Relaxed structures from a DFT study of Cl substituting for Al at the metastable form of the coincidence interface of NiAl(110) with N-terminated wurtzite AlN(000-1)

They can include metastable forms and reference structures, such as a clean host or a free molecule. Learned potentials proposed many of the starting structures, and made any amorphous part.

A periodic cell (Al97ClN44Ni54), relaxed in r2SCAN with the first 38 atoms held:
196
Lattice="0 8.0993 0 -11.4542 0 0 0.1889 -0.3385 24.4539" pbc="T T T"
N -10.871 3.323 20.532
N -3.589 7.029 20.545
N -6.723 7.764 20.53
N -9.821 0.411 20.607
N -1.492 1.144 20.635
N -4.625 1.876 20.607
N -7.736 2.589 20.554
N -2.55 4.084 20.575
N -5.661 4.83 20.601
N -8.753 5.549 20.598
N -0.423 6.28 20.581
Al -6.376 1.395 21.144
Al -10.5 5.042 21.148
Al -2.197 5.852 21.076
Al -5.342 6.616 21.146
Al -3.248 0.661 21.201
Al -9.485 2.189 21.177
Al -1.157 2.929 21.226
Al -7.391 4.315 21.241
Al -8.442 7.317 21.246
Al -0.1 -0.074 21.276
Al -4.289 3.638 21.269
Ni -6.408 7.71 23.436
Ni -9.312 3.598 23.514
Ni -3.569 7.716 23.55
Ni -0.73 3.635 23.642
Al -10.753 1.602 23.724
Al -7.868 1.613 23.695
Al -4.984 1.639 23.67
Al -2.144 1.629 23.71
Ni -6.478 3.649 23.66
Ni -3.63 3.664 23.713
Al -7.865 5.667 23.731
Al -5.024 5.658 23.745
Ni -9.245 7.667 23.692
Ni -0.677 7.699 23.726
Al -10.72 5.675 23.776
Al -2.141 5.668 23.79
Al -10.921 3.968 1.208
Al -8.085 3.967 1.21
Al -5.224 3.982 1.246
Al -2.347 3.982 1.239
Al -8.033 8.025 1.212
Al -5.225 8.038 1.167
Al -2.373 8.035 1.218
Ni -9.485 1.924 1.26
Ni -0.922 1.945 1.284
Ni -6.632 1.969 1.255
Ni -3.8 1.974 1.284
Ni -9.471 5.998 1.308
Ni -6.646 5.986 1.316
Ni -3.806 6.013 1.284
Ni -0.901 6.005 1.287
Al -10.917 8.022 1.253
Ni -9.513 3.968 3.237
Ni -6.635 8.025 3.245
Ni -3.802 8.031 3.238
Al -10.95 1.947 3.265
Al -8.073 1.946 3.271
Al -5.218 1.947 3.274
Al -2.365 1.948 3.268
Ni -6.645 3.975 3.28
Ni -3.792 3.971 3.289
Ni -0.928 3.967 3.256
Al -10.948 5.993 3.293
Al -8.076 5.997 3.309
Al -5.211 6.003 3.297
Al -2.365 5.999 3.284
Ni -9.503 8.021 3.274
Ni -0.936 8.022 3.26
Ni -9.549 1.942 5.253
Ni -6.627 1.947 5.27
Ni -3.778 1.941 5.289
Ni -0.968 1.943 5.272
Al -10.977 3.97 5.288
Al -8.1 3.966 5.273
Al -5.209 3.964 5.312
Al -2.371 3.97 5.313
Ni -9.546 5.997 5.313
Ni -6.623 5.978 5.314
Ni -3.788 5.983 5.323
Ni -0.968 6 5.309
Al -10.971 8.016 5.283
Al -8.077 8.015 5.281
Al -5.213 8.014 5.306
Al -2.386 8.013 5.293
Al -8.107 1.934 7.201
Ni -6.649 -0.1 7.332
Ni -0.972 -0.088 7.289
Al -11.022 1.932 7.27
Al -5.21 1.935 7.316
Ni -9.548 3.962 7.296
Ni -6.656 3.954 7.301
Ni -0.998 3.961 7.349
Al -11.006 5.978 7.314
Al -8.088 5.992 7.256
Ni -9.554 7.996 7.306
Ni -3.772 -0.085 7.371
Al -2.386 1.937 7.378
Ni -3.799 3.958 7.374
Al -5.21 5.992 7.363
Al -2.372 5.982 7.404
Ni -9.557 1.89 9.089
Ni -6.72 1.921 9.189
Ni -9.53 5.953 9.226
Al -10.937 -0.086 9.329
Al -10.965 3.888 9.308
Al -8.131 4.044 9.26
Ni -6.724 6.008 9.318
Al -8.12 7.963 9.298
Al -5.264 -0.062 9.356
Al -2.283 -0.107 9.37
Ni -0.941 1.907 9.398
Al -5.332 4 9.364
Al -2.425 3.958 9.423
Ni -3.873 1.962 9.458
Ni -0.812 5.911 9.503
Ni -3.828 6.026 9.506
Cl -8.351 2.278 10.921
Ni -3.689 0.009 11.217
Ni -0.912 3.866 11.236
Al -5.611 1.908 11.333
Ni -4.056 3.865 11.313
Ni -6.909 4.51 11.3
Al -10.583 5.84 11.35
Ni -8.208 6.663 11.267
Ni -0.72 7.905 11.292
Al -2.292 5.957 11.408
Al -5.32 6.215 11.377
Al -2.373 1.995 11.537
N -1.199 2.901 13.044
N -0.092 -0.044 13.149
N -3.152 0.783 13.105
N -6.225 1.484 13.077
N -10.533 5.173 13.117
N -8.396 7.314 13.082
N -7.324 4.387 13.196
N -5.273 6.61 13.214
N -4.218 3.669 13.268
N -2.179 5.893 13.282
N -9.456 2.202 13.441
Al -9.78 0.427 13.639
Al -6.675 7.821 13.648
Al -7.702 2.64 13.71
Al -10.831 3.364 13.654
Al -8.722 5.559 13.693
Al -1.377 1.138 13.783
Al -4.539 1.927 13.815
Al -2.503 4.126 13.777
Al -5.616 4.827 13.779
Al -0.428 6.349 13.797
Al -3.538 7.113 13.755
N -9.803 0.354 15.6
N -1.453 1.157 15.649
N -7.651 2.616 15.633
N -10.894 3.393 15.597
N -8.753 5.542 15.606
N -6.676 7.79 15.582
N -4.567 1.878 15.677
N -2.503 4.096 15.67
N -5.615 4.839 15.668
N -0.428 6.308 15.675
N -3.544 7.073 15.652
Al -9.462 2.16 16.022
Al -0.063 -0.037 16.23
Al -6.331 1.426 16.214
Al -1.128 2.92 16.231
Al -4.253 3.652 16.233
Al -7.37 4.371 16.201
Al -10.497 5.112 16.204
Al -2.172 5.86 16.222
Al -5.306 6.606 16.189
Al -8.427 7.312 16.17
Al -3.192 0.711 16.252
N -9.477 2.181 18.025
N -0.105 -0.012 18.128
N -3.217 0.73 18.138
N -6.343 1.446 18.108
N -1.152 2.92 18.119
N -4.275 3.662 18.124
N -7.391 4.398 18.106
N -10.503 5.132 18.109
N -2.185 5.873 18.125
N -5.317 6.611 18.093
N -8.439 7.336 18.083
Al -7.747 2.631 18.63
Al -10.842 3.356 18.633
Al -6.705 7.789 18.644
Al -9.805 0.442 18.67
Al -1.471 1.172 18.726
Al -4.61 1.909 18.698
Al -2.531 4.104 18.681
Al -5.655 4.85 18.687
Al -8.757 5.585 18.684
Al -0.422 6.322 18.674
Al -3.576 7.064 18.653

A periodic cell (Al97ClN44Ni54), relaxed in r2SCAN with the first 38 atoms held:
196
Lattice="0 8.0993 0 -11.4542 0 0 0.1889 -0.3385 24.4539" pbc="T T T"
N -10.871 3.323 20.532
N -3.589 7.029 20.545
N -6.723 7.764 20.53
N -9.821 0.411 20.607
N -1.492 1.144 20.635
N -4.625 1.876 20.607
N -7.736 2.589 20.554
N -2.55 4.084 20.575
N -5.661 4.83 20.601
N -8.753 5.549 20.598
N -0.423 6.28 20.581
Al -6.376 1.395 21.144
Al -10.5 5.042 21.148
Al -2.197 5.852 21.076
Al -5.342 6.616 21.146
Al -3.248 0.661 21.201
Al -9.485 2.189 21.177
Al -1.157 2.929 21.226
Al -7.391 4.315 21.241
Al -8.442 7.317 21.246
Al -0.1 -0.074 21.276
Al -4.289 3.638 21.269
Ni -6.408 7.71 23.436
Ni -9.312 3.598 23.514
Ni -3.569 7.716 23.55
Ni -0.73 3.635 23.642
Al -10.753 1.602 23.724
Al -7.868 1.613 23.695
Al -4.984 1.639 23.67
Al -2.144 1.629 23.71
Ni -6.478 3.649 23.66
Ni -3.63 3.664 23.713
Al -7.865 5.667 23.731
Al -5.024 5.658 23.745
Ni -9.245 7.667 23.692
Ni -0.677 7.699 23.726
Al -10.72 5.675 23.776
Al -2.141 5.668 23.79
Al -10.914 3.97 1.206
Al -8.078 3.969 1.209
Al -5.216 3.983 1.245
Al -2.338 3.984 1.238
Al -8.026 8.027 1.211
Al -5.215 8.041 1.168
Al -2.363 8.037 1.221
Ni -9.481 1.925 1.259
Ni -0.915 1.949 1.284
Ni -6.624 1.971 1.255
Ni -3.786 1.977 1.283
Ni -9.465 6 1.308
Ni -6.638 5.99 1.313
Ni -3.799 6.016 1.283
Ni -0.893 6.007 1.287
Al -10.911 8.024 1.255
Ni -9.502 3.971 3.232
Ni -6.622 8.026 3.243
Ni -3.784 8.034 3.241
Al -10.939 1.949 3.269
Al -8.061 1.948 3.266
Al -5.201 1.95 3.269
Al -2.348 1.95 3.274
Ni -6.632 3.978 3.276
Ni -3.772 3.976 3.286
Ni -0.914 3.971 3.253
Al -10.936 5.997 3.296
Al -8.064 6 3.306
Al -5.195 6.006 3.295
Al -2.348 6.003 3.284
Ni -9.491 8.024 3.277
Ni -0.921 8.026 3.27
Ni -9.529 1.948 5.249
Ni -6.603 1.95 5.259
Ni -3.76 1.942 5.29
Ni -0.947 1.945 5.288
Al -10.958 3.972 5.286
Al -8.08 3.972 5.262
Al -5.185 3.97 5.298
Al -2.348 3.97 5.312
Ni -9.526 6.002 5.316
Ni -6.606 5.981 5.305
Ni -3.758 5.985 5.322
Ni -0.946 6 5.315
Al -10.946 8.022 5.296
Al -8.058 8.018 5.279
Al -5.192 8.015 5.3
Al -2.361 8.017 5.304
Al -8.067 1.94 7.191
Ni -9.495 -0.096 7.327
Ni -6.626 -0.093 7.32
Ni -0.943 -0.076 7.312
Al -10.979 1.936 7.277
Al -5.18 1.944 7.306
Ni -9.509 3.968 7.28
Ni -6.623 3.97 7.271
Al -10.968 5.99 7.306
Al -8.055 5.995 7.266
Ni -3.763 -0.084 7.366
Al -2.371 1.94 7.397
Ni -3.777 3.97 7.361
Ni -0.975 3.96 7.352
Al -5.194 6.004 7.356
Al -2.352 5.991 7.408
Ni -9.424 1.911 9.088
Ni -6.706 1.974 9.162
Al -10.911 3.973 9.235
Ni -9.454 5.956 9.24
Al -8.087 3.967 9.292
Al -5.328 4.018 9.339
Ni -6.719 6.031 9.316
Al -10.894 7.952 9.291
Al -2.28 -0.114 9.374
Al -8.051 -0.034 9.404
Al -5.259 -0.025 9.366
Ni -0.965 1.894 9.426
Al -2.434 3.972 9.422
Ni -3.894 1.98 9.488
Ni -0.796 5.912 9.501
Ni -3.849 6.041 9.502
Cl -10.593 2.246 10.948
Ni -3.671 -0.004 11.21
Ni -0.891 3.891 11.206
Al -5.891 2.041 11.322
Ni -4.105 3.913 11.308
Ni -6.921 4.455 11.281
Ni -8.177 6.657 11.29
Ni -0.686 7.823 11.292
Al -10.565 5.868 11.359
Al -2.303 5.927 11.406
Al -5.343 6.237 11.369
Al -2.518 2.08 11.606
N -3.186 0.788 13.092
N -6.285 1.48 13.078
N -1.25 2.902 13.057
N -10.555 5.163 13.12
N -8.425 7.3 13.1
N -0.115 -0.045 13.154
N -7.355 4.372 13.171
N -5.305 6.609 13.212
N -4.245 3.662 13.256
N -2.205 5.893 13.284
N -9.476 2.194 13.467
Al -9.798 0.416 13.658
Al -7.736 2.635 13.707
Al -10.86 3.365 13.679
Al -8.747 5.545 13.696
Al -3.566 7.112 13.746
Al -6.708 7.815 13.653
Al -1.408 1.133 13.78
Al -4.59 1.919 13.791
Al -2.535 4.131 13.79
Al -5.645 4.824 13.768
Al -0.451 6.343 13.797
N -9.821 0.346 15.611
N -1.473 1.153 15.648
N -7.667 2.615 15.636
N -10.915 3.389 15.608
N -8.769 5.533 15.608
N -3.564 7.071 15.645
N -6.695 7.786 15.585
N -4.59 1.874 15.66
N -2.526 4.095 15.675
N -5.636 4.835 15.658
N -0.446 6.303 15.675
Al -9.475 2.155 16.021
Al -0.083 -0.041 16.232
Al -3.214 0.71 16.245
Al -6.349 1.423 16.212
Al -1.15 2.915 16.234
Al -4.276 3.646 16.228
Al -7.386 4.365 16.206
Al -10.514 5.11 16.209
Al -2.192 5.86 16.222
Al -5.323 6.602 16.186
Al -8.442 7.304 16.174
N -9.486 2.179 18.026
N -0.116 -0.014 18.129
N -3.229 0.729 18.134
N -6.352 1.443 18.107
N -1.163 2.918 18.12
N -4.288 3.659 18.121
N -7.399 4.396 18.109
N -10.513 5.13 18.111
N -2.196 5.873 18.125
N -5.326 6.607 18.091
N -8.448 7.333 18.085
Al -7.756 2.628 18.631
Al -10.851 3.353 18.633
Al -6.713 7.786 18.644
Al -9.814 0.44 18.67
Al -1.482 1.17 18.726
Al -4.62 1.907 18.698
Al -2.542 4.103 18.68
Al -5.663 4.848 18.689
Al -8.765 5.583 18.686
Al -0.432 6.321 18.675
Al -3.585 7.063 18.653

A slab (Al97ClN44Ni54, net moment 6.8 μB), relaxed in r2SCAN with the first 38 atoms held:
196
Lattice="0 8.0993 0 -11.4542 0 0 0 0 35.63" pbc="T T F"
N -9.821 0.411 13.834
N -4.625 1.876 13.835
N -7.736 2.589 13.781
N -10.871 3.323 13.76
N -2.55 4.084 13.802
N -5.661 4.83 13.828
N -8.753 5.549 13.825
N -0.423 6.28 13.809
N -3.589 7.029 13.772
N -6.723 7.764 13.758
N -1.492 1.144 13.863
Al -2.197 5.852 14.303
Al -3.248 0.661 14.429
Al -6.376 1.395 14.372
Al -9.485 2.189 14.405
Al -10.5 5.042 14.375
Al -5.342 6.616 14.374
Al -1.157 2.929 14.454
Al -4.289 3.638 14.496
Al -7.391 4.315 14.469
Al -8.442 7.317 14.474
Al -0.1 8.026 14.504
Ni -9.312 3.598 16.742
Ni -6.408 7.71 16.663
Ni -3.569 7.716 16.778
Al -7.868 1.613 16.922
Al -4.984 1.639 16.898
Al -2.144 1.629 16.937
Ni -6.478 3.649 16.888
Ni -0.73 3.635 16.87
Ni -3.63 3.664 16.94
Ni -9.245 7.667 16.92
Al -10.753 1.602 16.951
Al -10.72 5.675 17.004
Al -7.865 5.667 16.959
Al -5.024 5.658 16.972
Al -2.141 5.668 17.018
Ni -0.677 7.699 16.954
N -6.366 1.45 6.546
N -4.283 3.671 6.54
N -10.532 5.138 6.515
N -0.119 8.078 6.5
N -3.243 0.728 6.624
N -9.49 2.199 6.629
N -1.164 2.924 6.631
N -7.407 4.399 6.619
N -2.197 5.878 6.639
N -5.324 6.611 6.551
N -8.446 7.353 6.626
Al -9.891 0.412 6.948
Al -1.443 1.11 6.947
Al -4.662 1.942 6.921
Al -5.61 4.864 6.918
Al -0.391 6.337 6.904
Al -6.646 7.802 6.928
Al -7.696 2.594 6.962
Al -10.859 3.439 6.965
Al -2.587 4.093 6.973
Al -8.842 5.564 6.952
Al -3.629 7.044 6.976
N -9.813 0.405 8.892
N -1.506 1.152 8.892
N -4.601 1.864 8.895
N -7.755 2.628 8.901
N -10.869 3.333 8.91
N -2.522 4.093 8.911
N -5.671 4.809 8.892
N -8.77 5.562 8.896
N -0.459 6.295 8.901
N -3.558 7.034 8.92
N -6.716 7.764 8.903
Al -3.238 0.702 9.441
Al -6.358 1.428 9.38
Al -9.488 2.158 9.433
Al -1.162 2.898 9.438
Al -4.287 3.632 9.395
Al -7.402 4.382 9.434
Al -10.53 5.114 9.389
Al -2.183 5.85 9.441
Al -5.333 6.575 9.38
Al -8.447 7.32 9.431
Al -0.121 8.057 9.394
N -6.363 1.452 11.326
N -9.49 2.177 11.346
N -4.291 3.659 11.337
N -10.521 5.129 11.338
N -5.331 6.599 11.325
N -8.465 7.338 11.348
N -0.123 8.087 11.344
N -3.239 0.724 11.366
N -1.17 2.917 11.352
N -7.407 4.394 11.354
N -2.197 5.866 11.37
Al -6.712 7.788 11.837
Al -9.833 0.425 11.903
Al -1.493 1.164 11.92
Al -4.625 1.907 11.886
Al -7.742 2.629 11.862
Al -10.872 3.365 11.854
Al -2.551 4.098 11.882
Al -5.661 4.844 11.889
Al -8.776 5.579 11.894
Al -0.437 6.321 11.871
Al -3.59 7.057 11.851
Al -10.716 3.634 18.891
Al -7.886 3.633 18.892
Al -5.025 3.645 18.931
Al -2.144 3.646 18.925
Al -10.715 7.69 18.937
Al -7.833 7.692 18.891
Al -5.022 7.705 18.856
Al -2.169 7.702 18.911
Ni -9.285 1.591 18.952
Ni -6.433 1.635 18.953
Ni -3.596 1.638 18.982
Ni -0.718 1.615 18.978
Ni -9.269 5.666 18.992
Ni -6.446 5.654 18.996
Ni -3.607 5.678 18.969
Ni -0.698 5.671 18.973
Ni -9.297 3.638 20.935
Ni -0.702 3.64 20.935
Ni -6.435 7.695 20.933
Ni -3.593 7.699 20.938
Al -10.726 1.618 20.968
Al -7.867 1.616 20.968
Al -5.013 1.619 20.978
Al -2.148 1.62 20.976
Ni -6.448 3.644 20.966
Ni -3.581 3.647 20.967
Al -10.728 5.666 20.977
Al -7.87 5.668 20.988
Al -5.012 5.674 20.981
Al -2.143 5.673 20.969
Ni -9.286 7.692 20.962
Ni -0.711 7.696 20.955
Ni -9.305 1.616 22.986
Ni -6.447 1.631 22.988
Ni -3.573 1.622 23.002
Ni -0.7 1.616 22.984
Al -10.723 3.646 22.993
Al -7.894 3.644 22.992
Al -5.02 3.645 22.984
Al -2.119 3.646 22.978
Ni -9.308 5.678 22.998
Ni -6.451 5.66 22.99
Ni -3.568 5.666 22.982
Ni -0.703 5.678 22.995
Al -10.723 7.697 22.991
Al -7.864 7.698 22.998
Al -5.02 7.697 22.993
Al -2.146 7.697 22.984
Al -10.724 1.623 25.018
Al -7.872 1.622 25.001
Al -5.039 1.619 25.009
Al -2.112 1.623 25.009
Ni -3.569 3.638 24.961
Ni -6.485 3.655 25.02
Ni -0.675 3.654 25.039
Al -10.736 5.678 25.019
Al -7.884 5.677 25.006
Al -5.004 5.678 24.975
Al -2.132 5.678 25.004
Ni -3.584 7.709 25.022
Ni -0.683 7.706 25.016
Ni -9.299 3.661 25.084
Ni -9.288 7.694 25.051
Ni -6.471 7.697 25.074
Ni -9.255 1.599 26.923
Al -4.982 3.641 26.947
Ni -6.406 5.663 26.929
Ni -6.5 1.637 27.044
Ni -3.579 1.601 26.957
Al -2.178 3.65 26.965
Ni -9.341 5.687 26.996
Ni -3.596 5.7 26.977
Al -2.122 7.699 26.996
Ni -0.67 1.628 27.073
Al -10.7 3.577 27.136
Ni -0.68 5.668 27.056
Al -10.714 7.735 27.102
Al -5.066 7.71 27.085
Al -7.9 3.647 27.181
Al -7.876 7.663 27.208
Ni -7.816 5.49 28.822
Ni -6.205 3.639 28.883
Ni -3.58 3.638 28.908
Ni -0.892 3.716 28.868
Ni -3.539 7.697 28.893
Al -4.965 1.592 29.027
Al -10.64 5.59 29.007
Al -5.06 5.716 29.049
Ni -0.86 7.662 28.971
Al -2.16 1.624 29.101
Al -2.231 5.664 29.105
Cl -10.778 7.076 30.659

A slab (Al97ClN44Ni54, net moment 6.8 μB), relaxed in r2SCAN with the first 38 atoms held:
196
Lattice="0 8.0993 0 -11.4542 0 0 0 0 35.63" pbc="T T F"
N -9.821 0.411 13.834
N -4.625 1.876 13.835
N -7.736 2.589 13.781
N -10.871 3.323 13.76
N -2.55 4.084 13.802
N -5.661 4.83 13.828
N -8.753 5.549 13.825
N -0.423 6.28 13.809
N -3.589 7.029 13.772
N -6.723 7.764 13.758
N -1.492 1.144 13.863
Al -2.197 5.852 14.303
Al -3.248 0.661 14.429
Al -6.376 1.395 14.372
Al -9.485 2.189 14.405
Al -10.5 5.042 14.375
Al -5.342 6.616 14.374
Al -1.157 2.929 14.454
Al -4.289 3.638 14.496
Al -7.391 4.315 14.469
Al -8.442 7.317 14.474
Al -0.1 8.026 14.504
Ni -9.312 3.598 16.742
Ni -6.408 7.71 16.663
Ni -3.569 7.716 16.778
Al -7.868 1.613 16.922
Al -4.984 1.639 16.898
Al -2.144 1.629 16.937
Ni -6.478 3.649 16.888
Ni -0.73 3.635 16.87
Ni -3.63 3.664 16.94
Ni -9.245 7.667 16.92
Al -10.753 1.602 16.951
Al -10.72 5.675 17.004
Al -7.865 5.667 16.959
Al -5.024 5.658 16.972
Al -2.141 5.668 17.018
Ni -0.677 7.699 16.954
N -6.367 1.45 6.545
N -4.283 3.671 6.541
N -10.532 5.139 6.515
N -0.119 8.079 6.5
N -3.243 0.728 6.624
N -9.49 2.199 6.629
N -1.165 2.924 6.631
N -7.407 4.399 6.619
N -2.197 5.879 6.639
N -5.324 6.611 6.552
N -8.446 7.353 6.626
Al -9.89 0.412 6.948
Al -1.443 1.111 6.947
Al -4.662 1.941 6.921
Al -5.61 4.864 6.919
Al -0.391 6.337 6.904
Al -6.646 7.802 6.928
Al -7.696 2.593 6.961
Al -10.859 3.439 6.965
Al -2.588 4.093 6.974
Al -8.842 5.564 6.952
Al -3.629 7.044 6.976
N -9.813 0.405 8.892
N -1.506 1.153 8.892
N -4.601 1.864 8.894
N -7.755 2.628 8.901
N -10.869 3.333 8.909
N -2.522 4.093 8.912
N -5.671 4.809 8.892
N -8.77 5.562 8.896
N -0.459 6.295 8.902
N -3.558 7.034 8.92
N -6.716 7.764 8.903
Al -3.238 0.702 9.441
Al -6.358 1.428 9.38
Al -9.488 2.158 9.433
Al -1.162 2.898 9.439
Al -4.287 3.632 9.395
Al -7.402 4.382 9.434
Al -10.53 5.114 9.389
Al -2.183 5.85 9.442
Al -5.333 6.575 9.38
Al -8.447 7.32 9.431
Al -0.121 8.058 9.394
N -6.363 1.452 11.326
N -9.49 2.177 11.346
N -4.291 3.659 11.337
N -10.521 5.129 11.337
N -5.331 6.599 11.326
N -8.465 7.338 11.349
N -0.123 8.087 11.344
N -3.239 0.723 11.366
N -1.17 2.917 11.352
N -7.407 4.394 11.354
N -2.197 5.866 11.37
Al -6.712 7.788 11.837
Al -9.833 0.425 11.903
Al -1.493 1.164 11.92
Al -4.625 1.907 11.886
Al -7.742 2.629 11.862
Al -10.872 3.365 11.854
Al -2.551 4.099 11.882
Al -5.661 4.844 11.888
Al -8.776 5.579 11.893
Al -0.437 6.321 11.871
Al -3.59 7.057 11.851
Al -10.717 3.635 18.892
Al -7.885 3.634 18.892
Al -5.025 3.646 18.931
Al -2.144 3.647 18.925
Al -10.716 7.692 18.939
Al -7.833 7.694 18.891
Al -5.021 7.706 18.855
Al -2.168 7.703 18.912
Ni -9.285 1.593 18.952
Ni -6.433 1.636 18.956
Ni -3.596 1.639 18.983
Ni -0.718 1.617 18.977
Ni -9.269 5.667 18.992
Ni -6.446 5.655 18.993
Ni -3.606 5.679 18.968
Ni -0.699 5.674 18.974
Ni -9.296 3.64 20.933
Ni -0.705 3.641 20.935
Ni -6.432 7.695 20.928
Ni -3.593 7.701 20.938
Al -10.727 1.619 20.966
Al -7.864 1.618 20.97
Al -5.012 1.621 20.981
Al -2.15 1.62 20.977
Ni -6.446 3.645 20.965
Ni -3.581 3.648 20.968
Al -10.729 5.667 20.976
Al -7.869 5.67 20.987
Al -5.009 5.675 20.978
Al -2.145 5.674 20.97
Ni -9.285 7.695 20.968
Ni -0.713 7.695 20.963
Ni -9.304 1.615 22.985
Ni -6.441 1.633 22.994
Ni -3.575 1.624 23.012
Ni -0.705 1.608 22.981
Al -10.725 3.644 22.986
Al -7.887 3.644 22.987
Al -5.016 3.646 22.989
Al -2.125 3.646 22.977
Ni -9.309 5.676 22.998
Ni -6.439 5.66 22.98
Ni -3.571 5.67 22.984
Ni -0.708 5.677 22.995
Al -10.723 7.698 22.994
Al -7.86 7.699 22.995
Al -5.019 7.699 22.996
Al -2.15 7.698 22.989
Al -10.728 1.632 25.017
Al -7.87 1.625 25.003
Al -5.028 1.622 25.026
Al -2.115 1.629 25.015
Ni -3.565 3.645 24.976
Ni -6.476 3.652 25.026
Ni -0.687 3.67 25.018
Al -10.74 5.683 25.018
Al -7.867 5.678 24.984
Al -5.015 5.68 24.986
Al -2.134 5.689 25.008
Ni -9.291 7.696 25.048
Ni -3.586 7.71 25.035
Ni -0.682 7.715 25.02
Ni -9.296 3.658 25.054
Ni -6.472 7.705 25.065
Ni -9.261 1.611 26.917
Ni -9.296 5.697 26.934
Ni -6.491 1.645 27.047
Ni -3.555 1.591 27.002
Al -4.981 3.644 26.959
Al -2.165 3.667 26.975
Ni -6.441 5.664 26.962
Ni -3.606 5.705 26.976
Al -2.112 7.705 27.01
Ni -0.686 1.641 27.058
Al -10.704 3.602 27.109
Ni -0.681 5.718 27.059
Al -5.089 7.71 27.075
Al -10.692 7.751 27.127
Al -7.907 3.642 27.177
Al -7.875 7.683 27.201
Ni -3.58 3.621 28.92
Ni -6.224 3.66 28.884
Ni -0.867 3.749 28.863
Ni -7.953 5.465 28.851
Ni -3.589 7.692 28.863
Al -10.578 5.613 28.989
Ni -0.797 7.498 28.984
Al -4.976 1.598 29.053
Al -2.114 1.648 29.14
Al -2.258 5.631 29.107
Al -5.066 5.711 29.066
Cl -0.851 0.71 30.807
